Relaxed crystal structures

LiPdH2 (P4/mmm), relaxed in r2SCAN:
{"group": "P4/mmm", "cell": {"a": 2.859, "c": 3.821}, "sites": [["Pd", "1a", 0, 0, 0], ["Li", "1d", 0.5, 0.5, 0.5], ["H", "1b", 0, 0, 0.5], ["H", "1c", 0.5, 0.5, 0]]}

PdAgH (P4/mmm), relaxed in r2SCAN:
{"group": "P4/mmm", "cell": {"a": 2.814, "c": 4.383}, "sites": [["Pd", "1a", 0, 0, 0], ["Ag", "1d", 0.5, 0.5, 0.5], ["H", "1c", 0.5, 0.5, 0]]}

PdH (P3m1), relaxed in r2SCAN:
{"group": "P3m1", "cell": {"a": 2.919, "c": 4.924}, "sites": [["Pd", "1b", "1/3", "2/3", 0], ["Pd", "1c", "2/3", "1/3", 0.4872], ["H", "1a", 0, 0, 0.3302], ["H", "1c", "2/3", "1/3", 0.852]]}

LiPdH2 (R-3m), relaxed in r2SCAN:
{"group": "R-3m", "cell": {"a": 2.942, "c": 13.493}, "sites": [["Pd", "3a", 0, 0, 0], ["Li", "3b", 0, 0, 0.5], ["H", "6c", 0, 0, 0.2649]]}

Ti2NbH (I-4m2), relaxed in r2SCAN:
{"group": "I-4m2", "cell": {"a": 3.265, "c": 10.199}, "sites": [["Nb", "2a", 0, 0, 0], ["Ti", "4e", 0, 0, 0.3446], ["H", "2c", 0, 0.5, 0.25]]}

Nb3H (I-4m2), relaxed in r2SCAN:
{"group": "I-4m2", "cell": {"a": 3.358, "c": 10.135}, "sites": [["Nb", "2a", 0, 0, 0], ["Nb", "4e", 0, 0, 0.3407], ["H", "2c", 0, 0.5, 0.25]]}
